Fr2PtF5 (P4/mmm)

This crystal was derived from Fr2PdF5 (P4/mmm; itself a constructed crystal) by replacing Pd by Pt.

We optimised the atoms and lattice with plane-wave r2SCAN in VASP, keeping the symmetry. For comparison we relaxed it with PBEsol (VASP) and the machine-learned potential PET-MAD-S 1.6.

Computing times, on virtual CPUs of a shared AMD EPYC server
Method | k-points | One run
r2SCAN (VASP) | 6×6×9 | 4.1 min on 6 CPUs
PBEsol (VASP) | 6×6×9 | 93 s on 6 CPUs
r2SCAN+rVV10 (VASP) | 6×6×9 | 10 min on 4 CPUs
OFR2 (VASP) | 6×6×9 | 20 min on 4 CPUs
PET-MAD-S 1.6 | n/a | 1.1 s on 1 CPU
One run is the wall time to compute the 8-atom cell from scratch, at fixed geometry with those k-points, plus any analysis of its bands, orbitals and charges, which differs between methods.

The density of states is a broadened average over interpolated bands, and can be 20% or more from the value at the Fermi level itself.

data_Fr2PtF5
_symmetry_space_group_name_H-M 'P4/mmm'
_symmetry_Int_Tables_number 123
_cell_length_a 6.486
_cell_length_b 6.486
_cell_length_c 4.455
_cell_angle_alpha 90
_cell_angle_beta 90
_cell_angle_gamma 90
loop_
_atom_site_label
_atom_site_fract_x
_atom_site_fract_y
_atom_site_fract_z
F1 0 0 0.5
F2 0.2171 0.2171 0
Pt1 0 0 0
Fr1 0 0.5 0.5

Property | r2SCAN | PBEsol | PET-MAD-S 1.6
Formation energy (eV/atom) | −2.280 | −2.067 | −2.373
Volume per atom (Å³) | 23.43 | 22.86 | 22.49
Bulk modulus (GPa) | n/a | n/a | 30
Density of states at E_F (states/eV per atom) | 0.06 | 0.06 | n/a

It has no band gap in r2SCAN, and the states at the Fermi level are mainly Pt d and F p. The hybrid HSE06 in the program VASP has no result, as it failed a test of convergence.

At 0 K, PET-MAD-S 1.6 finds it unstable, with imaginary vibration in a supercell of 64 atoms (down to 205i cm⁻¹).